Relaxed surfaces of HfMo2O8 (C2/c)

Miller indices refer to the conventional cell with roughly a = 11.5 Å, b = 8.1 Å, c = 7.6 Å, beta = 122.3°. A slab's termination, or an adsorbate's site, needn't be the most stable one. Unless it was free, the lattice is the bulk crystal's, which may come from another functional.

A (110) slab (4 Hf, 8 Mo and 32 O atoms), relaxed in r2SCAN+rVV10:
44
Lattice="6.9313 0 0 -3.2668 6.649 0 0 0 30.7375" pbc="T T F"
O 0.387 4.707 8.04
Mo 0.351 4.834 9.711
O 3.708 2.778 10.192
O -1.155 5.688 10.282
O 1.637 5.906 10.264
O 0.441 3.178 10.535
Mo 3.904 2.626 11.839
O 3.526 5.781 11.869
O 5.643 1.528 12.124
O 3.411 0.773 12.206
O -1.7 3.867 12.308
Hf -1.405 6.004 12.278
Mo 1.937 6.316 12.44
Hf 0.271 2.931 12.539
O 0.499 5.046 12.532
O 2.369 3.18 12.554
O 0.951 1.076 13.412
O 2.298 6.265 14.107
O -1.549 5.567 14.318
O -0.183 3.334 14.582
O 4.078 3.122 14.826
Mo 0.856 0.522 15.241
Mo -1.575 3.973 15.497
O 2.134 1.373 15.911
O -0.536 1.161 16.155
O -2.437 5.577 16.419
O 0.647 4.879 16.63
O -1.67 3.419 17.326
O 3.843 1.316 18.184
Hf 5.941 1.564 18.198
O 2.446 6.098 18.206
Mo 1.008 4.828 18.298
O 0.98 0.628 18.43
O 2.801 3.722 18.532
Hf 4.35 5.14 18.459
O 0.569 2.967 18.613
Mo 2.308 1.869 18.898
O -0.581 5.363 18.868
O 5.771 1.317 20.202
O 2.504 1.717 20.545
O 1.309 5.238 20.473
O 4.1 5.456 20.455
Mo 2.595 6.31 21.027
O 2.558 6.437 22.697

A (110) slab (6 Hf, 12 Mo and 48 O atoms), relaxed in r2SCAN+rVV10 with the first 28 atoms held:
66
Lattice="6.9313 0 0 -3.2668 6.649 0 0 0 36.8132" pbc="T T F"
O -0.238 3.331 14.46
O 4.02 3.099 14.747
Mo 0.896 0.531 15.352
Mo -1.615 3.964 15.386
O 2.192 1.396 15.99
O -0.481 1.164 16.277
O 0.856 4.867 16.403
O -2.347 5.552 16.47
O -1.511 3.415 17.162
O 3.97 1.272 18.029
Mo 1.208 4.812 18.049
Hf 6.031 1.621 18.29
O 2.922 3.706 18.325
O 2.556 6.074 18.286
O 1.108 0.575 18.527
O 0.743 2.943 18.489
Hf -2.366 5.028 18.523
Mo 2.456 1.837 18.764
O -0.305 5.377 18.784
O 5.175 3.234 19.651
O 6.011 1.097 20.343
O 2.808 1.782 20.41
O 4.145 5.485 20.536
O 1.472 5.253 20.823
Mo 5.279 2.685 21.428
Mo 2.769 6.117 21.461
O -0.356 3.55 22.066
O 3.903 3.318 22.353
O 0.387 4.844 8.031
Mo 0.35 4.932 9.704
O 3.76 2.745 10.154
O -1.145 5.798 10.3
O 1.655 5.964 10.286
O 0.424 3.259 10.485
Mo 3.936 2.651 11.807
O 3.535 5.816 11.927
O 5.673 1.553 12.096
O 3.435 0.811 12.252
O -1.69 3.911 12.258
Hf -1.39 6.056 12.299
Hf 0.294 2.941 12.49
O 2.372 3.199 12.469
O 0.509 5.075 12.548
Mo 1.94 6.35 12.479
O 0.966 1.113 13.511
O 2.283 6.346 14.15
O -1.573 5.599 14.326
O 5.237 1.05 22.487
O 1.381 0.303 22.663
O 2.699 5.536 23.302
Mo 1.724 0.299 24.334
O 3.156 1.574 24.266
O 1.292 3.45 24.344
Hf 3.371 3.708 24.324
Hf 5.055 0.593 24.514
O 5.355 2.738 24.556
O 0.23 5.838 24.561
O -2.008 5.096 24.717
O 0.13 0.833 24.887
Mo -0.271 3.998 25.006
O 3.24 3.39 26.328
O 2.009 0.685 26.527
O 4.81 0.851 26.513
O -0.095 3.904 26.659
Mo 3.315 1.717 27.109
O 3.278 1.805 28.782
